Relaxed structures: Pm-3m LaPd3(100) on Fm-3m PbSe(100)

1 cell of LaPd3(100) on 1 of PbSe(100), with [001] along [011]; the film is strained by +3.9% and +3.9% in the plane and −3.7% along its normal. The learned potential PET-MAD placed the film on the substrate, for up to three pairs of terminations. DFT then relaxed up to 6 Å on each side of the interface, with the rest of the substrate held and the rest of the film rigid, and the same atoms of each slab alone.

The interface (3 La, 8 Pb, 9 Pd and 8 Se atoms), relaxed in r2SCAN+rVV10:
28
Lattice="4.3452 0 0 0 4.3452 0 0 0 48" pbc="T T F"
Pb 2.167 2.171 7.178
Se 4.343 4.338 7.158
Pb 4.342 0 10.055
Se 2.168 2.169 10.063
Se 0 0 13.264
Pb 2.173 2.173 13.264
Pb 0 0 16.337
Se 2.173 2.173 16.337
Se 0 0 19.409
Pb 2.173 2.173 19.409
Pb 0 0 22.482
Se 2.173 2.173 22.482
Se 0.003 4.337 25.393
Pb 2.167 2.18 25.468
Pb 4.323 0.045 28.7
Se 2.15 2.216 29.051
Pd 2.15 0.045 30.696
Pd 4.322 2.221 30.696
La 2.149 2.216 32.702
Pd 4.323 0.044 32.767
Pd 2.151 0.044 34.741
Pd 4.322 2.216 34.741
Pd 4.325 0.044 36.704
La 2.147 2.216 36.708
Pd 2.156 0.045 38.755
Pd 4.328 2.215 38.756
Pd 4.326 0.041 40.461
La 2.153 2.222 40.848

The strained slab of Pm-3m LaPd3(100) alone (3 La and 9 Pd atoms), relaxed in r2SCAN+rVV10:
12
Lattice="4.3452 0 0 0 4.3452 0 0 0 23.04" pbc="T T F"
Pd 2.151 0.043 6.539
Pd 4.323 2.215 6.539
La 2.151 2.216 8.355
Pd 4.324 0.043 8.459
Pd 2.153 0.044 10.43
Pd 4.323 2.216 10.429
Pd 4.326 0.043 12.368
La 2.149 2.216 12.372
Pd 2.158 0.045 14.419
Pd 4.33 2.215 14.42
Pd 4.328 0.041 16.125
La 2.155 2.222 16.512

The interface (3 La, 8 Pb, 9 Pd and 8 Se atoms), relaxed in r2SCAN+rVV10:
28
Lattice="4.3452 0 0 0 4.3452 0 0 0 48" pbc="T T F"
Se 4.343 4.338 6.837
Pb 2.167 2.171 6.857
Pb 4.342 0 9.735
Se 2.168 2.169 9.742
Se 0 0 12.944
Pb 2.173 2.173 12.944
Pb 0 0 16.016
Se 2.173 2.173 16.016
Se 0 0 19.089
Pb 2.173 2.173 19.089
Pb 0 0 22.161
Se 2.173 2.173 22.161
Pb 2.167 2.17 25.184
Se 4.341 4.342 25.257
Se 2.169 2.163 28.215
Pb 4.341 4.335 28.574
La 2.168 2.16 31.134
Pd 4.342 4.334 31.512
Pd 4.341 2.161 33.249
Pd 2.17 4.334 33.249
Pd 4.342 4.333 35.248
La 2.169 2.161 35.258
Pd 4.342 2.159 37.203
Pd 2.171 4.335 37.202
Pd 4.342 4.331 39.163
La 2.173 2.163 39.29
Pd 4.342 2.156 41.081
Pd 2.166 4.333 41.081

The strained slab of Pm-3m LaPd3(100) alone (3 La and 9 Pd atoms), relaxed in r2SCAN+rVV10:
12
Lattice="4.3452 0 0 0 4.3452 0 0 0 23.04" pbc="T T F"
La 2.175 2.166 6.603
Pd 0.003 4.334 6.974
Pd 0.003 2.162 8.655
Pd 2.176 4.337 8.655
La 2.176 2.164 10.695
Pd 0.004 4.336 10.669
Pd 0.003 2.162 12.633
Pd 2.177 4.338 12.632
Pd 0.003 4.334 14.593
La 2.179 2.166 14.72
Pd 0.003 2.159 16.512
Pd 2.172 4.336 16.511
